Relaxed point defects in ReTe2 (P-1)

Each is one defect in a periodic cell, named by the atoms that it adds and removes. Nearby atoms may have rearranged, and its site needn't be the most stable one. Unless it was free, the lattice is the bulk crystal's, which may come from another functional.

One interstitial Co atom (CoRe16Te32, charge +1, atomic moments summing to 1.8 μB), loosely relaxed in r2SCAN+rVV10:
49
Lattice="1.7901 -7.8819 -7.2725 -8.8253 -1.6173 -7.014 8.7444 4.664 -7.0189" pbc="T T T"
Te 0.943 -5.961 -16.322
Te -2.713 -5.657 -16.044
Te 0.748 0.619 -15.94
Te -0.836 -2.79 -15.713
Te 6.196 -2.796 -15.744
Te 2.521 -2.592 -15.504
Re -5.916 -7.624 -14.259
Re -0.628 -5.231 -14.337
Re 2.369 -5.09 -14.27
Re -2.907 -7.468 -14.201
Re 4.599 -1.353 -14.157
Re 2.805 0.994 -14.212
Re -2.444 -1.352 -14.124
Re 0.571 -1.193 -14.088
Te 4.464 -3.86 -12.945
Te -2.587 -3.848 -12.911
Te 7.821 -3.659 -12.786
Te 0.845 2.413 -12.79
Te 0.763 -3.634 -12.706
Te -0.868 -6.893 -12.355
Te 2.634 -0.818 -12.357
Te -4.481 -6.77 -12.198
Te -0.989 -0.495 -12.079
Te 6.062 -0.504 -12.112
Te 2.715 -4.335 -9.293
Te -4.338 -4.354 -9.181
Te 6.153 1.933 -9.153
Te -0.941 -4.034 -8.95
Te 2.516 2.244 -8.816
Te 0.809 -7.243 -8.581
Te 0.935 -1.178 -8.585
Te -6.097 -1.206 -8.537
Te -2.748 -0.963 -8.498
Te 4.292 -0.966 -8.445
Re 1.161 -3.657 -7.268
Re 4.161 -3.485 -7.236
Re -1.13 -5.863 -7.118
Re -2.875 -3.509 -7.138
Re 4.612 2.63 -7.123
Re 7.614 2.783 -7.116
Re -0.648 0.264 -6.987
Re 2.353 0.422 -6.979
Co -2.664 -1.208 -6.093
Te -0.606 -2.291 -5.63
Te 2.602 -2.042 -5.648
Te 0.97 -5.488 -5.425
Te -4.714 -2.127 -5.405
Te 4.442 0.812 -5.28
Te 0.801 1.128 -4.951

One interstitial Co atom (CoRe16Te32, charge -1), loosely relaxed in r2SCAN+rVV10:
49
Lattice="1.7901 -7.8819 -7.2725 -8.8253 -1.6173 -7.014 8.7444 4.664 -7.0189" pbc="T T T"
Te 0.949 -5.915 -16.317
Te -2.709 -5.643 -16.051
Te 0.76 0.621 -15.92
Te 6.201 -2.791 -15.758
Te -0.833 -2.798 -15.658
Te 2.51 -2.604 -15.442
Re -5.917 -7.639 -14.255
Re -0.658 -5.258 -14.316
Re -2.906 -7.462 -14.203
Re 2.399 -5.108 -14.212
Re 4.613 -1.335 -14.164
Re 2.842 1.022 -14.212
Re -2.435 -1.348 -14.084
Re 0.568 -1.171 -14.058
Te -2.607 -3.874 -12.88
Te 4.509 -3.832 -12.937
Te 7.839 -3.639 -12.783
Te 0.899 2.415 -12.778
Te 0.642 -3.623 -12.611
Te -0.822 -7.093 -12.485
Te 2.656 -0.797 -12.359
Te -4.475 -6.771 -12.194
Te 6.072 -0.47 -12.132
Te -0.988 -0.464 -12.046
Co 2.62 -4.557 -11.626
Te 2.684 -4.329 -9.291
Te -4.351 -4.35 -9.207
Te 6.166 1.918 -9.13
Te -0.939 -4.036 -8.98
Te 2.517 2.258 -8.804
Te 0.815 -7.241 -8.578
Te -6.095 -1.18 -8.555
Te 0.937 -1.17 -8.613
Te -2.738 -0.957 -8.381
Te 4.299 -0.964 -8.432
Re 1.125 -3.641 -7.264
Re -2.892 -3.477 -7.167
Re 4.154 -3.484 -7.239
Re -1.126 -5.85 -7.129
Re 4.627 2.63 -7.114
Re 7.627 2.796 -7.101
Re -0.65 0.277 -7.012
Re 2.358 0.409 -6.981
Te -0.805 -2.248 -5.818
Te 2.55 -2.055 -5.648
Te -4.488 -2.037 -5.576
Te 0.96 -5.465 -5.42
Te 4.424 0.813 -5.268
Te 0.815 0.973 -4.867

One interstitial Co atom (CoRe16Te32, charge -3), relaxed in r2SCAN+rVV10:
49
Lattice="1.7901 -7.8819 -7.2725 -8.8253 -1.6173 -7.014 8.7444 4.664 -7.0189" pbc="T T T"
Te 0.893 -5.951 -16.323
Te -2.674 -5.662 -16.003
Te 0.755 0.642 -15.9
Te 6.196 -2.797 -15.783
Te -0.824 -2.828 -15.609
Te 2.501 -2.587 -15.485
Re -0.632 -5.242 -14.26
Re 2.386 -5.105 -14.293
Re -5.917 -7.634 -14.222
Re -2.937 -7.483 -14.182
Re 4.607 -1.35 -14.172
Re 2.845 1.031 -14.197
Re -2.433 -1.332 -14.091
Re 0.551 -1.175 -14.052
Te 4.471 -3.861 -12.952
Te -2.617 -3.832 -12.849
Te 7.808 -3.629 -12.785
Te 0.9 2.406 -12.748
Te 0.873 -3.621 -12.591
Te -0.835 -7.083 -12.318
Te 2.667 -0.806 -12.343
Te -4.485 -6.765 -12.168
Te 6.061 -0.462 -12.136
Te -0.998 -0.486 -12.03
Co -0.908 -4.788 -11.449
Te 2.734 -4.363 -9.289
Te -4.38 -4.356 -9.212
Te -0.941 -4.122 -9.106
Te 6.195 1.933 -9.145
Te 2.522 2.242 -8.846
Te 0.812 -7.248 -8.554
Te 0.918 -1.2 -8.639
Te -6.104 -1.195 -8.535
Te 4.304 -0.972 -8.431
Te -2.744 -0.956 -8.344
Re 1.172 -3.648 -7.276
Re -2.91 -3.483 -7.185
Re 4.15 -3.497 -7.224
Re -1.147 -5.876 -7.132
Re 4.634 2.646 -7.126
Re 7.625 2.796 -7.076
Re -0.629 0.253 -7.019
Re 2.341 0.394 -7.002
Te -0.803 -2.273 -5.86
Te 2.537 -2.05 -5.656
Te -4.468 -2.036 -5.555
Te 0.94 -5.454 -5.421
Te 4.42 0.818 -5.288
Te 0.809 1.113 -4.966

One interstitial Co atom (CoRe16Te32, charge -2, atomic moments summing to 0.9 μB), loosely relaxed in r2SCAN+rVV10:
49
Lattice="1.7901 -7.8819 -7.2725 -8.8253 -1.6173 -7.014 8.7444 4.664 -7.0189" pbc="T T T"
Te 0.952 -5.928 -16.326
Te -2.706 -5.645 -16.05
Te 0.764 0.619 -15.926
Te 6.198 -2.794 -15.761
Te -0.834 -2.799 -15.651
Te 2.506 -2.598 -15.444
Re -0.648 -5.257 -14.327
Re -5.919 -7.642 -14.247
Re -2.915 -7.463 -14.2
Re 2.395 -5.099 -14.227
Re 4.617 -1.336 -14.168
Re 2.846 1.025 -14.219
Re -2.437 -1.347 -14.078
Re 0.56 -1.165 -14.055
Te -2.594 -3.88 -12.882
Te 4.497 -3.827 -12.934
Te 7.837 -3.635 -12.784
Te 0.903 2.411 -12.784
Te 0.661 -3.614 -12.614
Te -0.824 -7.094 -12.48
Te 2.655 -0.806 -12.355
Te -4.48 -6.767 -12.188
Te 6.077 -0.467 -12.136
Te -0.995 -0.453 -12.04
Co 2.62 -4.567 -11.619
Te 2.683 -4.338 -9.289
Te -4.348 -4.353 -9.213
Te 6.162 1.914 -9.13
Te -0.94 -4.028 -8.985
Te 2.51 2.255 -8.806
Te 0.815 -7.241 -8.583
Te -6.096 -1.182 -8.554
Te 0.935 -1.178 -8.619
Te -2.74 -0.953 -8.375
Te 4.298 -0.965 -8.427
Re 1.129 -3.639 -7.26
Re -2.892 -3.473 -7.172
Re 4.152 -3.484 -7.238
Re -1.127 -5.853 -7.134
Re 4.628 2.637 -7.113
Re 7.623 2.801 -7.104
Re -0.642 0.269 -7.014
Re 2.353 0.401 -6.979
Te -0.806 -2.246 -5.813
Te 2.549 -2.051 -5.646
Te -4.483 -2.032 -5.57
Te 0.957 -5.468 -5.416
Te 4.423 0.821 -5.263
Te 0.821 0.969 -4.857

One interstitial Co atom (CoRe16Te32, atomic moments summing to 0.9 μB), loosely relaxed in r2SCAN+rVV10:
49
Lattice="1.7901 -7.8819 -7.2725 -8.8253 -1.6173 -7.014 8.7444 4.664 -7.0189" pbc="T T T"
Te 0.932 -5.931 -16.33
Te -2.714 -5.642 -16.044
Te 0.759 0.626 -15.915
Te 6.204 -2.787 -15.755
Te -0.842 -2.789 -15.681
Te 2.511 -2.591 -15.476
Re -0.653 -5.259 -14.322
Re -5.912 -7.638 -14.238
Re -2.902 -7.465 -14.2
Re 2.386 -5.117 -14.246
Re 4.607 -1.337 -14.159
Re 2.838 1.024 -14.202
Re -2.434 -1.348 -14.091
Re 0.563 -1.178 -14.062
Te 4.492 -3.85 -12.977
Te -2.602 -3.864 -12.875
Te 7.832 -3.638 -12.78
Te 0.896 2.415 -12.763
Te 0.687 -3.629 -12.694
Te -0.822 -7.08 -12.484
Te 2.649 -0.787 -12.355
Te -4.466 -6.776 -12.184
Te 6.064 -0.475 -12.124
Te -0.99 -0.467 -12.045
Co 2.614 -4.545 -11.607
Te 2.701 -4.32 -9.254
Te -4.353 -4.347 -9.199
Te 6.177 1.924 -9.134
Te -0.948 -4.025 -8.968
Te 2.525 2.249 -8.815
Te 0.818 -7.241 -8.563
Te 0.938 -1.175 -8.604
Te -6.099 -1.179 -8.549
Te -2.74 -0.964 -8.372
Te 4.301 -0.967 -8.43
Re 1.126 -3.641 -7.257
Re -2.898 -3.482 -7.156
Re 4.163 -3.482 -7.218
Re -1.129 -5.849 -7.124
Re 4.629 2.625 -7.12
Re 7.629 2.796 -7.092
Re -0.657 0.27 -7.014
Re 2.36 0.41 -6.984
Te -0.807 -2.252 -5.812
Te 2.551 -2.052 -5.639
Te -4.494 -2.039 -5.57
Te 0.958 -5.465 -5.411
Te 4.433 0.812 -5.271
Te 0.82 0.976 -4.888

One interstitial Co atom (CoRe16Te32, charge +2, atomic moments summing to 1.2 μB), loosely relaxed in r2SCAN+rVV10:
49
Lattice="1.7901 -7.8819 -7.2725 -8.8253 -1.6173 -7.014 8.7444 4.664 -7.0189" pbc="T T T"
Te 0.924 -5.943 -16.335
Te -2.715 -5.649 -16.04
Te 0.738 0.63 -15.943
Te 6.206 -2.804 -15.758
Te -0.842 -2.79 -15.692
Te 2.52 -2.588 -15.502
Re -5.926 -7.624 -14.263
Re -0.636 -5.263 -14.316
Re 2.39 -5.112 -14.284
Re -2.924 -7.478 -14.214
Re 4.609 -1.35 -14.192
Re 2.832 1.005 -14.237
Re -2.443 -1.333 -14.118
Re 0.562 -1.173 -14.089
Te 4.468 -3.852 -12.963
Te -2.602 -3.843 -12.947
Te 0.807 -3.619 -12.769
Te 7.815 -3.649 -12.79
Te 0.886 2.408 -12.808
Te -0.84 -7.175 -12.48
Te 2.662 -0.789 -12.375
Te -4.484 -6.806 -12.194
Te -0.993 -0.49 -12.064
Te 6.06 -0.501 -12.142
Co -0.886 -4.855 -11.368
Te 2.714 -4.316 -9.284
Te -4.343 -4.347 -9.225
Te 6.16 1.952 -9.152
Te -0.927 -4.042 -8.96
Te 2.537 2.228 -8.844
Te 0.813 -7.248 -8.576
Te -6.113 -1.189 -8.562
Te 0.95 -1.171 -8.613
Te -2.751 -0.968 -8.357
Te 4.295 -0.973 -8.438
Re 1.151 -3.644 -7.265
Re -2.894 -3.494 -7.174
Re 4.149 -3.498 -7.213
Re -1.127 -5.866 -7.134
Re 4.611 2.627 -7.121
Re 7.617 2.791 -7.101
Re -0.654 0.257 -7.03
Re 2.357 0.416 -6.995
Te -0.806 -2.265 -5.846
Te -4.515 -2.075 -5.597
Te 2.542 -2.047 -5.642
Te 0.955 -5.468 -5.423
Te 4.431 0.817 -5.271
Te 0.796 1.087 -4.973

One interstitial Fe atom (FeRe16Te32, charge +2, atomic moments summing to 3.6 μB), loosely relaxed in r2SCAN+rVV10:
49
Lattice="1.7901 -7.8819 -7.2725 -8.8253 -1.6173 -7.014 8.7444 4.664 -7.0189" pbc="T T T"
Te 0.927 -5.955 -16.315
Te -2.7 -5.673 -16.013
Te 0.746 0.621 -15.95
Te -0.835 -2.802 -15.7
Te 6.197 -2.802 -15.749
Te 2.525 -2.599 -15.5
Re -0.623 -5.246 -14.305
Re 2.369 -5.099 -14.269
Re -5.92 -7.621 -14.25
Re -2.904 -7.476 -14.151
Re 4.601 -1.351 -14.167
Re 2.808 0.987 -14.217
Re -2.437 -1.351 -14.127
Re 0.576 -1.19 -14.098
Te 4.469 -3.864 -12.964
Te -2.591 -3.84 -12.91
Te 7.821 -3.665 -12.793
Te 0.848 2.409 -12.801
Te 0.781 -3.624 -12.711
Te 2.637 -0.829 -12.366
Te -4.5 -6.773 -12.18
Te -0.843 -6.768 -12.204
Te -0.981 -0.496 -12.085
Te 6.065 -0.529 -12.119
Te 2.727 -4.333 -9.286
Te -4.337 -4.347 -9.185
Te 6.161 1.928 -9.158
Te -0.935 -4.053 -8.972
Te 2.515 2.237 -8.821
Te 0.814 -7.247 -8.567
Te 0.951 -1.175 -8.6
Te -2.723 -1.036 -8.59
Te -6.086 -1.199 -8.514
Te 4.3 -0.973 -8.431
Re 1.15 -3.656 -7.275
Re 4.161 -3.487 -7.22
Re -1.131 -5.868 -7.13
Re -2.873 -3.5 -7.136
Re 4.614 2.623 -7.131
Re 7.616 2.778 -7.119
Re -0.639 0.253 -7.002
Re 2.359 0.418 -6.983
Fe -2.743 -0.989 -6.143
Te -0.687 -2.316 -5.697
Te 2.582 -2.045 -5.648
Te 0.958 -5.487 -5.427
Te -4.69 -2.199 -5.375
Te 4.445 0.811 -5.283
Te 0.803 1.108 -4.954

One interstitial Fe atom (FeRe16Te32, charge +4), loosely relaxed in r2SCAN+rVV10:
49
Lattice="1.7901 -7.8819 -7.2725 -8.8253 -1.6173 -7.014 8.7444 4.664 -7.0189" pbc="T T T"
Te 0.938 -5.884 -16.339
Te -2.728 -5.651 -16.05
Te 0.74 0.568 -15.949
Te -0.843 -2.805 -15.685
Te 6.194 -2.751 -15.704
Te 2.508 -2.581 -15.469
Re -5.925 -7.623 -14.276
Re -0.644 -5.272 -14.322
Re 2.381 -5.087 -14.28
Re -2.898 -7.499 -14.236
Re 2.791 0.924 -14.221
Re -2.449 -1.349 -14.115
Re 4.543 -1.321 -14.122
Re 0.554 -1.205 -14.054
Te 4.462 -3.861 -12.972
Te -2.591 -3.863 -12.931
Te 7.829 -3.643 -12.787
Te 0.839 2.429 -12.804
Te 0.744 -3.678 -12.708
Te -0.858 -7.052 -12.391
Te 2.593 -0.823 -12.299
Te -4.473 -6.806 -12.208
Te -1.006 -0.496 -12.055
Te 6.051 -0.533 -12.091
Te 2.7 -4.304 -9.288
Te -4.327 -4.314 -9.2
Te 6.166 1.933 -9.15
Te -0.926 -4.038 -8.97
Te 2.531 2.261 -8.835
Te 0.8 -7.241 -8.557
Te 0.942 -1.16 -8.574
Te -2.733 -0.881 -8.553
Te -6.124 -1.237 -8.549
Te 4.302 -0.969 -8.421
Re 1.145 -3.628 -7.247
Re 4.158 -3.497 -7.224
Re -1.124 -5.819 -7.089
Re -2.849 -3.525 -7.148
Re 4.627 2.647 -7.13
Re 7.626 2.781 -7.103
Re -0.664 0.307 -7.012
Re 2.364 0.453 -6.989
Fe -2.654 -1.426 -6.232
Te 2.647 -2.006 -5.653
Te -0.507 -2.15 -5.556
Te 0.984 -5.454 -5.399
Te -4.751 -2.136 -5.416
Te 4.442 0.852 -5.271
Te 0.82 1.122 -4.956

One interstitial Fe atom (FeRe16Te32, atomic moments summing to 2 μB), loosely relaxed in r2SCAN+rVV10:
49
Lattice="1.7901 -7.8819 -7.2725 -8.8253 -1.6173 -7.014 8.7444 4.664 -7.0189" pbc="T T T"
Te 0.942 -5.903 -16.319
Te -2.729 -5.623 -16.037
Te 0.771 0.66 -15.925
Te 6.226 -2.753 -15.778
Te -0.849 -2.771 -15.694
Te 2.517 -2.569 -15.492
Re -0.665 -5.235 -14.327
Re -5.909 -7.618 -14.206
Re -2.901 -7.439 -14.183
Re 2.401 -5.087 -14.229
Re 4.619 -1.308 -14.182
Re 2.844 1.05 -14.195
Re -2.434 -1.322 -14.101
Re 0.561 -1.152 -14.08
Te 4.545 -3.8 -13.012
Te -2.606 -3.836 -12.871
Te 7.843 -3.618 -12.789
Te 0.897 2.425 -12.754
Te 0.637 -3.573 -12.713
Te -0.819 -7.043 -12.474
Te 2.655 -0.793 -12.373
Te -4.455 -6.75 -12.161
Te 6.06 -0.456 -12.127
Te -0.988 -0.44 -12.057
Fe 2.623 -4.395 -11.628
Te -4.347 -4.299 -9.201
Te 2.687 -4.323 -9.209
Te 6.185 1.944 -9.151
Te -0.938 -3.985 -8.947
Te 2.525 2.264 -8.822
Te 0.827 -7.212 -8.556
Te 0.937 -1.153 -8.588
Te -6.092 -1.155 -8.531
Te 4.298 -0.95 -8.424
Te -2.739 -0.933 -8.362
Re 1.123 -3.613 -7.219
Re 4.159 -3.461 -7.195
Re -1.123 -5.822 -7.12
Re -2.896 -3.449 -7.146
Re 4.642 2.651 -7.14
Re 7.634 2.82 -7.106
Re -0.656 0.3 -7.005
Re 2.363 0.438 -6.979
Te -0.811 -2.22 -5.789
Te -4.494 -2.015 -5.555
Te 2.556 -2.017 -5.617
Te 0.955 -5.448 -5.387
Te 4.44 0.85 -5.277
Te 0.822 1.01 -4.879

One interstitial Fe atom (FeRe16Te32, charge -2), loosely relaxed in r2SCAN+rVV10:
49
Lattice="1.7901 -7.8819 -7.2725 -8.8253 -1.6173 -7.014 8.7444 4.664 -7.0189" pbc="T T T"
Te 0.901 -5.947 -16.37
Te -2.723 -5.357 -16.245
Te 6.206 -2.758 -15.725
Te -0.77 -2.709 -15.685
Te 0.882 0.718 -15.632
Te 2.533 -2.569 -15.42
Re -2.936 -7.234 -14.551
Re -0.678 -5.194 -14.427
Re 2.348 -5.099 -14.286
Re -2.451 -1.343 -14.108
Re 4.647 -1.421 -14.021
Re -1.172 1.137 -13.966
Re 0.578 -1.251 -13.929
Re 2.84 0.922 -13.758
Te -2.645 -3.868 -12.968
Te 4.475 -3.951 -12.921
Te 7.824 -3.648 -12.753
Te 0.689 -3.739 -12.678
Te -0.993 -7.088 -12.634
Te -4.394 -6.93 -12.387
Te 0.831 2.131 -12.289
Te 2.67 -1.055 -12.183
Te 4.377 2.339 -12.092
Te -1.076 -0.605 -11.965
Te 6.216 -0.592 -12.031
Te 2.593 -4.065 -9.467
Te 6.298 1.995 -9.092
Te -4.475 -4.293 -8.926
Te -1.051 -4.005 -8.926
Te -6.093 -0.952 -8.863
Te 2.538 2.297 -8.818
Te 0.865 -7.267 -8.554
Te 0.884 -1.111 -8.625
Te 4.264 -0.842 -8.476
Te -2.799 -1.02 -8.326
Re 2.976 -5.804 -7.559
Re 4.093 -3.356 -7.355
Re 1.101 -3.555 -7.337
Re -1.076 -5.867 -7.11
Re 4.644 2.633 -7.113
Re -2.906 -3.529 -6.98
Re -0.716 0.281 -7.033
Re 2.305 0.458 -7.003
Fe -6.15 -1.275 -6.409
Te -0.793 -2.232 -5.77
Te 2.535 -2.033 -5.675
Te 1.122 -5.459 -5.532
Te 4.406 0.797 -5.297
Te 0.708 1.104 -4.976

One interstitial Fe atom (FeRe16Te32, charge -1, atomic moments summing to 1.1 μB), loosely relaxed in r2SCAN+rVV10:
49
Lattice="1.7901 -7.8819 -7.2725 -8.8253 -1.6173 -7.014 8.7444 4.664 -7.0189" pbc="T T T"
Te 0.952 -5.88 -16.317
Te -2.72 -5.634 -16.05
Te 0.771 0.653 -15.926
Te 6.231 -2.755 -15.78
Te -0.851 -2.774 -15.683
Te 2.514 -2.57 -15.472
Re -0.672 -5.236 -14.338
Re -5.908 -7.618 -14.206
Re -2.906 -7.438 -14.188
Re 2.41 -5.072 -14.214
Re 4.625 -1.31 -14.177
Re 2.846 1.046 -14.203
Re -2.442 -1.322 -14.096
Re 0.551 -1.147 -14.075
Te 4.56 -3.791 -12.999
Te -2.601 -3.841 -12.874
Te 7.846 -3.613 -12.789
Te 0.905 2.425 -12.758
Te 0.599 -3.554 -12.67
Te -0.817 -7.049 -12.465
Te 2.655 -0.795 -12.354
Te -4.455 -6.741 -12.165
Te -1 -0.437 -12.054
Te 6.068 -0.443 -12.131
Fe 2.615 -4.448 -11.636
Te -4.347 -4.309 -9.204
Te 2.684 -4.327 -9.219
Te 6.185 1.945 -9.15
Te -0.935 -3.992 -8.964
Te 2.526 2.278 -8.813
Te 0.828 -7.214 -8.555
Te 0.934 -1.158 -8.603
Te -6.089 -1.163 -8.524
Te -2.741 -0.927 -8.378
Te 4.296 -0.949 -8.432
Re 1.122 -3.609 -7.219
Re 4.158 -3.461 -7.21
Re -2.893 -3.444 -7.158
Re -1.117 -5.82 -7.12
Re 4.645 2.655 -7.134
Re 7.634 2.821 -7.105
Re -0.649 0.308 -7.024
Re 2.358 0.431 -6.987
Te -0.816 -2.205 -5.799
Te -4.481 -2.004 -5.554
Te 2.559 -2.02 -5.624
Te 0.953 -5.438 -5.38
Te 4.428 0.848 -5.276
Te 0.827 0.977 -4.861

One interstitial Fe atom (FeRe16Te32, charge +1, atomic moments summing to 2.9 μB), loosely relaxed in r2SCAN+rVV10:
49
Lattice="1.7901 -7.8819 -7.2725 -8.8253 -1.6173 -7.014 8.7444 4.664 -7.0189" pbc="T T T"
Te 0.944 -5.902 -16.311
Te -2.722 -5.624 -16.039
Te 0.777 0.646 -15.925
Te 6.231 -2.745 -15.784
Te -0.85 -2.769 -15.7
Te 2.52 -2.575 -15.482
Re -0.663 -5.238 -14.323
Re -5.914 -7.622 -14.2
Re -2.904 -7.436 -14.181
Re 2.385 -5.089 -14.196
Re 4.625 -1.301 -14.181
Re 2.846 1.048 -14.192
Re -2.432 -1.324 -14.102
Re 0.562 -1.157 -14.076
Te 4.606 -3.777 -13.017
Te -2.62 -3.835 -12.873
Te 7.86 -3.615 -12.793
Te 0.896 2.421 -12.753
Te 0.591 -3.565 -12.709
Te -0.829 -7.046 -12.468
Te 2.658 -0.789 -12.369
Te -4.461 -6.741 -12.163
Te -0.99 -0.433 -12.058
Te 6.066 -0.448 -12.127
Fe 2.661 -4.402 -11.697
Te -4.35 -4.296 -9.202
Te 2.681 -4.336 -9.191
Te 6.191 1.938 -9.158
Te -0.949 -3.983 -8.953
Te 2.516 2.277 -8.8
Te 0.829 -7.213 -8.557
Te 0.931 -1.148 -8.586
Te -6.092 -1.159 -8.522
Te -2.745 -0.93 -8.36
Te 4.293 -0.945 -8.423
Re 1.121 -3.61 -7.226
Re 4.155 -3.46 -7.206
Re -1.12 -5.819 -7.124
Re -2.897 -3.448 -7.148
Re 4.651 2.649 -7.146
Re 7.639 2.817 -7.111
Re -0.66 0.3 -6.999
Re 2.353 0.442 -6.974
Te -0.817 -2.221 -5.793
Te -4.495 -2.014 -5.553
Te 2.558 -2.02 -5.623
Te 0.95 -5.437 -5.388
Te 4.443 0.852 -5.278
Te 0.816 0.959 -4.87

One interstitial Fe atom (FeRe16Te32, charge +3, atomic moments summing to 4.4 μB), relaxed in r2SCAN+rVV10:
49
Lattice="1.7901 -7.8819 -7.2725 -8.8253 -1.6173 -7.014 8.7444 4.664 -7.0189" pbc="T T T"
Te 0.928 -5.967 -16.319
Te -2.707 -5.682 -16.013
Te 0.748 0.611 -15.961
Te -0.836 -2.81 -15.699
Te 6.197 -2.798 -15.743
Te 2.525 -2.598 -15.503
Re -0.626 -5.26 -14.313
Re 2.37 -5.102 -14.279
Re -5.923 -7.622 -14.25
Re 4.598 -1.347 -14.171
Re 2.809 0.985 -14.221
Re -2.903 -7.488 -14.147
Re -2.436 -1.35 -14.14
Re 0.573 -1.192 -14.101
Te 4.466 -3.867 -12.984
Te -2.591 -3.838 -12.92
Te 7.821 -3.67 -12.797
Te 0.844 2.409 -12.8
Te 0.782 -3.627 -12.724
Te 2.633 -0.832 -12.367
Te -4.504 -6.785 -12.174
Te -0.857 -6.705 -12.169
Te -0.985 -0.501 -12.088
Te 6.061 -0.538 -12.115
Te 2.725 -4.321 -9.279
Te -4.332 -4.349 -9.195
Te 6.164 1.937 -9.167
Te -0.932 -4.048 -8.965
Te 2.519 2.232 -8.831
Te 0.811 -7.245 -8.558
Te 0.939 -1.174 -8.589
Te -2.761 -1.058 -8.577
Te -6.103 -1.2 -8.526
Te 4.301 -0.98 -8.428
Re 1.15 -3.657 -7.263
Re 4.164 -3.496 -7.209
Re -1.135 -5.862 -7.126
Re -2.885 -3.495 -7.131
Re 4.617 2.621 -7.138
Re 7.623 2.777 -7.121
Re -0.648 0.257 -6.978
Re 2.363 0.418 -6.987
Fe -2.683 -0.939 -6.125
Te -0.673 -2.326 -5.672
Te 2.59 -2.04 -5.647
Te 0.957 -5.493 -5.421
Te -4.683 -2.207 -5.411
Te 4.452 0.81 -5.291
Te 0.822 1.12 -4.957
